Relaxed structures from a DFT study of the In vacancy at the perfect screw dislocation in InP (F-43m)

They can include metastable forms and reference structures, such as a clean host or a free molecule. Learned potentials proposed many of the starting structures, and made any amorphous part.

The defect in the perfect supercell (In287P288, charge -2, net moment 1 μB), relaxed in r2SCAN:
575
Lattice="21.7031 -20.4618 0 21.7031 20.4618 0 0 0 16.707" pbc="T T T"
P 21.703 -17.904 -0.001
In 24.113 -17.05 -0.001
P 16.88 -14.495 -0.001
P 24.116 -14.493 0
In 19.291 -13.643 -0.001
P 12.056 -11.084 -0.001
P 19.293 -11.083 0
P 26.53 -11.081 0.001
In 14.468 -10.232 -0.001
In 21.706 -10.23 0
P 14.469 -7.673 -0.001
P 21.707 -7.672 0.001
P 28.956 -7.667 0.002
In 9.643 -6.82 -0.001
In 16.883 -6.82 0
In 24.126 -6.822 0.001
P 9.645 -4.262 -0.001
P 16.882 -4.262 0
P 24.122 -4.263 0.002
P 31.38 -4.284 0.001
In 12.057 -3.407 -0.001
In 19.296 -3.409 0
In 26.544 -3.42 -0.001
P 4.821 -0.853 -0.001
P 12.057 -0.851 -0.001
P 19.293 -0.851 -0.001
P 26.533 -0.857 0.001
P 33.76 -0.872 0.002
In 7.232 0.003 -0.001
In 14.469 0.007 -0.001
In 21.708 0 0
In 28.953 -0.013 -0.002
P 7.234 2.559 -0.001
P 28.94 2.552 0.001
P 36.171 2.554 0
In 24.117 3.409 -0.001
In 31.354 3.401 0
P 31.348 5.964 -0.001
In 33.76 6.817 -0.001
P 14.476 12.784 0.029
In 20.493 -17.055 2.087
P 20.497 -14.495 2.088
P 27.734 -14.49 2.087
In 15.673 -13.645 2.087
In 22.91 -13.64 2.087
P 15.674 -11.084 2.088
P 22.911 -11.082 2.089
P 30.149 -11.075 2.083
In 10.85 -10.232 2.087
In 18.087 -10.232 2.088
In 25.327 -10.228 2.087
In 32.569 -10.211 2.073
P 10.851 -7.673 2.087
P 18.088 -7.672 2.089
P 25.328 -7.671 2.091
P 32.525 -7.661 2.07
In 13.263 -6.82 2.088
In 20.503 -6.821 2.089
In 27.752 -6.823 2.081
In 34.924 -6.79 2.064
P 6.027 -4.263 2.087
P 13.264 -4.262 2.088
P 20.502 -4.262 2.089
P 27.744 -4.263 2.091
P 34.945 -4.239 2.071
In 8.437 -3.408 2.087
In 15.676 -3.407 2.088
In 22.918 -3.412 2.09
In 30.174 -3.431 2.065
In 37.364 -3.431 2.073
P 1.203 -0.853 2.087
P 8.44 -0.851 2.088
P 15.675 -0.85 2.088
P 22.913 -0.853 2.089
P 30.148 -0.864 2.091
P 37.371 -0.861 2.083
In 3.612 0.001 2.087
In 10.851 0.006 2.088
In 18.088 0.005 2.087
In 25.33 -0.005 2.088
In 32.563 -0.018 2.08
In 39.777 -0.009 2.084
P 32.554 2.55 2.09
P 3.617 2.559 2.088
P 10.851 2.561 2.087
P 18.085 2.561 2.084
P 25.322 2.555 2.088
P 39.787 2.554 2.087
In 6.029 3.416 2.087
In 13.262 3.423 2.085
In 20.497 3.414 2.086
In 27.737 3.404 2.088
In 34.965 3.402 2.086
P 13.257 5.976 2.081
P 20.494 5.971 2.082
P 27.731 5.965 2.087
P 34.965 5.965 2.088
In 8.444 6.836 2.084
In 15.665 6.841 2.074
In 22.905 6.822 2.084
In 30.144 6.816 2.088
P 15.654 9.4 2.058
P 22.904 9.38 2.082
P 30.142 9.376 2.087
In 18.067 10.244 2.07
In 25.314 10.23 2.085
P 18.059 12.801 2.058
P 25.316 12.789 2.084
In 20.475 13.644 2.074
In 27.726 13.641 2.086
P 20.489 16.202 2.08
In 22.897 17.049 2.085
P 21.702 -17.905 4.176
In 24.112 -17.051 4.176
P 16.879 -14.496 4.176
P 24.116 -14.493 4.176
In 19.291 -13.643 4.176
In 26.529 -13.636 4.176
P 12.056 -11.085 4.176
P 19.293 -11.084 4.177
P 26.53 -11.08 4.177
In 14.468 -10.232 4.176
In 21.706 -10.23 4.177
In 28.949 -10.226 4.173
P 14.47 -7.673 4.176
P 21.708 -7.672 4.179
P 28.939 -7.67 4.183
In 9.643 -6.82 4.175
In 16.883 -6.82 4.177
In 24.125 -6.822 4.179
In 31.359 -6.824 4.173
P 9.645 -4.262 4.176
P 16.883 -4.262 4.177
P 24.122 -4.263 4.179
P 31.351 -4.264 4.182
P 38.575 -4.26 4.174
In 4.816 -3.41 4.175
In 12.057 -3.407 4.176
In 19.297 -3.409 4.178
In 26.542 -3.417 4.178
In 33.767 -3.419 4.173
P 4.822 -0.852 4.176
P 12.058 -0.85 4.176
P 19.294 -0.851 4.176
P 26.531 -0.856 4.18
P 33.758 -0.855 4.182
P 40.99 -0.854 4.175
In 7.232 0.004 4.176
In 14.469 0.007 4.176
In 21.708 0 4.177
In 28.949 -0.012 4.177
In 36.171 -0.013 4.172
P 7.235 2.56 4.176
P 14.467 2.563 4.175
P 21.704 2.558 4.175
P 28.939 2.551 4.178
P 36.17 2.553 4.176
In 9.646 3.42 4.175
In 16.878 3.422 4.171
In 24.117 3.409 4.176
In 31.353 3.401 4.178
In 38.58 3.404 4.176
P 9.646 5.974 4.175
P 16.873 5.979 4.166
P 24.113 5.967 4.173
P 31.348 5.964 4.177
In 12.059 6.834 4.173
In 19.285 6.83 4.168
In 26.525 6.818 4.175
In 33.76 6.816 4.176
P 12.052 9.386 4.174
P 19.28 9.387 4.162
P 26.524 9.377 4.173
In 14.461 10.246 4.16
In 21.692 10.235 4.168
In 28.935 10.229 4.175
P 14.45 12.802 4.16
P 21.69 12.792 4.165
P 28.935 12.788 4.174
In 16.863 13.643 4.16
In 24.102 13.641 4.17
P 24.11 16.2 4.174
In 19.28 17.046 4.173
In 21.695 20.458 4.175
In 20.494 -17.055 6.265
P 20.498 -14.495 6.265
P 27.734 -14.49 6.265
In 15.673 -13.645 6.265
In 22.91 -13.64 6.265
P 15.674 -11.085 6.265
P 22.912 -11.082 6.266
P 30.146 -11.078 6.267
In 10.85 -10.233 6.264
In 18.087 -10.232 6.265
In 25.328 -10.229 6.267
P 10.851 -7.673 6.264
P 18.089 -7.672 6.266
P 25.328 -7.671 6.27
P 32.552 -7.667 6.276
In 13.263 -6.82 6.264
In 20.504 -6.82 6.268
In 27.748 -6.824 6.277
In 34.969 -6.822 6.283
P 6.026 -4.262 6.264
P 13.264 -4.262 6.265
P 20.503 -4.262 6.266
P 27.739 -4.264 6.272
P 34.96 -4.263 6.276
In 8.437 -3.408 6.264
In 15.676 -3.407 6.265
In 22.92 -3.412 6.269
In 30.16 -3.422 6.277
In 37.372 -3.422 6.272
P 1.203 -0.853 6.264
P 8.44 -0.851 6.264
P 22.913 -0.853 6.266
P 30.147 -0.859 6.271
P 37.373 -0.857 6.266
P 15.675 -0.85 6.264
In 3.612 0.001 6.264
In 10.851 0.007 6.265
In 18.087 0.006 6.263
In 25.329 -0.005 6.269
In 32.563 -0.015 6.277
In 39.782 -0.008 6.266
P 3.617 2.559 6.265
P 10.851 2.562 6.265
P 18.084 2.563 6.26
P 25.322 2.555 6.266
P 32.555 2.55 6.269
P 39.787 2.554 6.265
In 6.029 3.416 6.265
In 13.263 3.421 6.264
In 20.496 3.415 6.261
In 27.737 3.402 6.268
In 34.966 3.401 6.266
P 13.26 5.974 6.264
P 20.492 5.972 6.258
P 27.731 5.964 6.264
P 34.965 5.964 6.265
In 8.445 6.831 6.266
In 15.671 6.835 6.259
In 22.904 6.823 6.26
In 30.143 6.815 6.266
P 15.666 9.389 6.252
P 22.902 9.381 6.258
P 30.142 9.375 6.264
In 10.86 10.241 6.272
In 18.077 10.238 6.257
In 25.313 10.231 6.26
P 18.073 12.793 6.252
P 25.314 12.79 6.259
In 20.483 13.641 6.259
In 27.725 13.641 6.262
P 20.491 16.2 6.264
In 22.899 17.049 6.264
In 16.878 3.421 8.35
P 16.874 5.974 8.349
P 24.111 5.969 8.35
In 19.285 6.829 8.348
P 19.285 9.383 8.346
P 26.522 9.378 8.35
In 21.692 10.235 8.347
P 21.695 12.792 8.348
In 24.103 13.641 8.349
P 21.702 -17.905 8.353
In 24.113 -17.051 8.354
P 16.88 -14.497 8.353
P 24.116 -14.492 8.354
In 19.291 -13.643 8.354
In 26.53 -13.636 8.355
P 12.056 -11.085 8.352
P 19.293 -11.084 8.353
P 26.532 -11.08 8.356
In 14.468 -10.233 8.353
In 21.707 -10.23 8.354
In 28.951 -10.225 8.364
P 14.469 -7.673 8.353
P 21.71 -7.671 8.356
P 28.954 -7.67 8.365
In 9.643 -6.82 8.352
In 16.882 -6.82 8.353
In 24.129 -6.822 8.362
In 31.382 -6.829 8.398
P 9.645 -4.262 8.352
P 16.882 -4.262 8.353
P 24.124 -4.263 8.358
P 31.357 -4.269 8.368
P 38.574 -4.267 8.361
In 4.816 -3.41 8.352
In 12.057 -3.407 8.353
In 19.296 -3.408 8.354
In 26.545 -3.418 8.366
In 33.78 -3.439 8.398
P 4.822 -0.852 8.353
P 12.057 -0.85 8.353
P 19.293 -0.85 8.352
P 26.532 -0.857 8.358
P 33.762 -0.869 8.364
P 40.99 -0.856 8.355
In 7.232 0.004 8.353
In 14.469 0.007 8.353
In 21.707 0.002 8.354
In 28.951 -0.014 8.366
In 36.171 -0.015 8.363
P 28.94 2.55 8.357
P 7.235 2.561 8.353
P 14.467 2.562 8.353
P 21.702 2.56 8.351
P 36.17 2.551 8.355
In 9.647 3.421 8.354
In 24.116 3.41 8.353
In 31.354 3.397 8.361
In 38.58 3.403 8.355
P 9.648 5.974 8.356
P 31.349 5.961 8.355
In 12.061 6.839 8.357
In 26.524 6.819 8.352
In 33.759 6.815 8.354
P 12.058 9.388 8.361
In 14.473 10.249 8.356
In 28.933 10.229 8.351
P 14.453 12.8 8.384
P 28.935 12.789 8.35
In 16.865 13.631 8.356
P 24.11 16.2 8.353
In 19.276 17.043 8.357
In 21.694 20.458 8.354
In 20.493 -17.055 10.442
P 20.498 -14.495 10.442
P 27.736 -14.49 10.443
In 15.673 -13.646 10.442
In 22.91 -13.64 10.442
P 15.674 -11.085 10.441
P 22.912 -11.082 10.442
P 30.152 -11.075 10.45
In 10.849 -10.233 10.441
In 18.087 -10.232 10.442
In 25.328 -10.227 10.446
P 10.85 -7.673 10.44
P 18.087 -7.673 10.442
P 25.339 -7.67 10.448
In 13.262 -6.82 10.441
In 20.502 -6.82 10.443
P 6.027 -4.262 10.44
P 13.263 -4.262 10.441
P 20.501 -4.261 10.442
In 8.437 -3.408 10.441
In 15.676 -3.407 10.441
In 22.918 -3.412 10.445
P 1.204 -0.853 10.442
P 8.44 -0.851 10.441
P 15.675 -0.851 10.441
P 22.912 -0.852 10.442
P 37.373 -0.864 10.449
In 3.612 0.001 10.441
In 10.851 0.007 10.441
In 18.087 0.005 10.441
In 25.329 -0.004 10.446
In 39.776 -0.011 10.447
P 32.557 2.539 10.447
P 3.618 2.559 10.442
P 10.852 2.561 10.442
P 18.084 2.561 10.438
P 25.321 2.556 10.441
P 39.787 2.553 10.442
In 6.029 3.417 10.442
In 13.262 3.426 10.442
In 20.496 3.416 10.44
In 27.736 3.404 10.444
In 34.964 3.4 10.445
P 13.259 5.976 10.446
P 20.492 5.972 10.438
P 27.73 5.966 10.44
P 34.965 5.964 10.441
In 8.446 6.837 10.447
In 15.668 6.844 10.439
In 22.903 6.824 10.438
In 30.142 6.816 10.441
P 15.663 9.388 10.446
P 22.902 9.381 10.437
P 30.141 9.377 10.44
In 18.065 10.246 10.432
In 25.312 10.231 10.438
P 18.072 12.797 10.446
P 25.317 12.79 10.437
In 20.473 13.641 10.439
In 27.726 13.641 10.439
P 20.489 16.2 10.446
In 22.894 17.049 10.442
In 32.574 -10.207 10.469
P 32.578 -7.661 10.483
In 27.768 -6.826 10.469
P 27.751 -4.266 10.452
P 34.962 -4.29 10.484
In 30.183 -3.438 10.483
In 37.362 -3.436 10.47
P 30.152 -0.869 10.451
In 32.572 -0.033 10.469
In 35.035 -6.869 10.59
P 21.702 -17.907 12.53
In 24.112 -17.051 12.53
P 16.88 -14.496 12.53
P 24.116 -14.493 12.53
In 19.291 -13.643 12.53
In 26.53 -13.635 12.532
P 12.056 -11.085 12.529
P 19.293 -11.083 12.53
P 26.531 -11.08 12.531
In 14.468 -10.232 12.529
In 21.706 -10.23 12.53
In 28.949 -10.216 12.543
P 14.469 -7.673 12.529
P 21.707 -7.672 12.53
P 28.987 -7.665 12.546
In 9.643 -6.82 12.529
In 16.882 -6.82 12.53
In 24.126 -6.822 12.533
P 9.645 -4.262 12.529
P 16.882 -4.262 12.53
P 24.122 -4.263 12.532
In 4.817 -3.41 12.529
In 12.057 -3.407 12.53
In 19.296 -3.409 12.531
In 26.545 -3.419 12.539
P 4.823 -0.852 12.529
P 12.057 -0.851 12.53
P 19.293 -0.851 12.53
P 26.532 -0.857 12.533
P 33.769 -0.903 12.546
P 40.99 -0.861 12.531
In 7.233 0.005 12.53
In 14.469 0.007 12.529
In 21.707 0.001 12.531
In 28.953 -0.014 12.538
In 36.161 -0.017 12.543
In 43.394 -0.006 12.53
P 7.236 2.561 12.53
P 14.468 2.561 12.529
P 21.702 2.559 12.528
P 28.94 2.551 12.531
P 36.17 2.551 12.53
In 9.648 3.425 12.53
In 16.879 3.42 12.527
In 24.116 3.41 12.53
In 31.354 3.4 12.532
In 38.578 3.403 12.531
P 9.653 5.975 12.531
P 16.876 5.971 12.523
P 24.112 5.969 12.527
P 31.348 5.964 12.529
In 19.282 6.835 12.525
In 26.524 6.819 12.529
In 33.759 6.816 12.53
In 12.06 6.867 12.533
P 19.278 9.388 12.525
P 26.523 9.378 12.527
In 21.686 10.235 12.525
In 28.934 10.23 12.528
In 14.459 10.384 12.505
P 21.698 12.792 12.523
P 28.935 12.789 12.528
In 16.733 13.6 12.505
In 24.104 13.641 12.526
P 24.112 16.2 12.528
In 19.248 17.034 12.533
P 31.389 -4.291 12.553
P 38.563 -4.282 12.552
P 12.069 9.404 12.552
In 31.459 -6.87 12.673
In 33.845 -3.499 12.675
P 14.343 12.877 12.794
In 20.492 -17.055 14.617
P 20.498 -14.494 14.618
P 27.736 -14.491 14.618
In 15.673 -13.645 14.618
In 22.91 -13.64 14.618
P 15.675 -11.084 14.618
P 22.911 -11.082 14.619
P 30.159 -11.076 14.618
In 10.85 -10.232 14.617
In 18.087 -10.231 14.618
In 25.327 -10.228 14.619
In 32.544 -10.079 14.604
P 10.851 -7.673 14.617
P 18.088 -7.672 14.618
P 25.328 -7.672 14.62
In 13.263 -6.82 14.618
In 20.503 -6.82 14.619
In 27.755 -6.832 14.62
P 6.027 -4.263 14.617
P 13.264 -4.262 14.618
P 20.501 -4.262 14.619
P 27.747 -4.268 14.623
In 37.23 -3.451 14.605
In 8.437 -3.408 14.618
In 15.676 -3.407 14.618
In 22.918 -3.412 14.62
In 30.181 -3.437 14.626
P 1.204 -0.853 14.617
P 8.44 -0.851 14.618
P 15.675 -0.851 14.618
P 22.912 -0.853 14.619
P 30.154 -0.865 14.622
P 37.375 -0.87 14.618
In 3.612 0 14.617
In 10.851 0.006 14.618
In 18.087 0.005 14.618
In 25.329 -0.005 14.62
In 32.573 -0.018 14.619
In 39.771 -0.013 14.615
P 3.617 2.558 14.618
P 10.852 2.56 14.618
P 18.084 2.561 14.616
P 25.322 2.556 14.618
P 32.556 2.55 14.619
P 39.788 2.553 14.618
In 6.028 3.417 14.617
In 13.262 3.425 14.616
In 20.496 3.416 14.616
In 27.737 3.404 14.619
In 34.966 3.403 14.618
P 13.26 5.974 14.614
P 20.493 5.972 14.613
P 27.731 5.965 14.617
P 34.965 5.966 14.618
In 8.446 6.842 14.616
In 15.667 6.846 14.606
In 22.903 6.824 14.615
In 30.143 6.816 14.618
P 15.658 9.388 14.576
P 22.903 9.381 14.612
P 30.142 9.377 14.617
In 25.313 10.231 14.615
In 18.058 10.251 14.615
P 18.072 12.801 14.577
P 25.316 12.789 14.615
In 20.471 13.641 14.606
In 27.726 13.641 14.617
P 20.491 16.2 14.614
In 22.895 17.049 14.616
P 32.857 -7.587 14.654
P 34.986 -4.581 14.655
In 31.411 -6.865 16.58
In 33.824 -3.454 16.579
In 14.434 10.238 16.649
In 16.861 13.672 16.649
In 26.529 -13.635 16.705
In 28.947 -10.217 16.694
P 38.567 -4.239 16.679
In 4.816 -3.411 16.705
P 40.992 -0.852 16.704
In 36.162 -0.014 16.693
In 43.398 -0.002 16.705
P 14.467 2.562 16.705
P 21.703 2.559 16.704
In 9.645 3.419 16.705
In 16.878 3.422 16.703
In 38.579 3.404 16.704
P 9.644 5.97 16.705
P 16.874 5.975 16.697
P 24.113 5.968 16.703
In 12.052 6.845 16.697
In 19.284 6.83 16.701
In 26.525 6.818 16.705
P 12.029 9.386 16.679
P 19.284 9.383 16.696
P 26.523 9.378 16.703
In 21.691 10.236 16.7
In 28.934 10.229 16.705
P 21.694 12.792 16.696
P 28.936 12.788 16.705
In 24.102 13.641 16.702
P 24.11 16.199 16.704
In 19.267 17.049 16.697
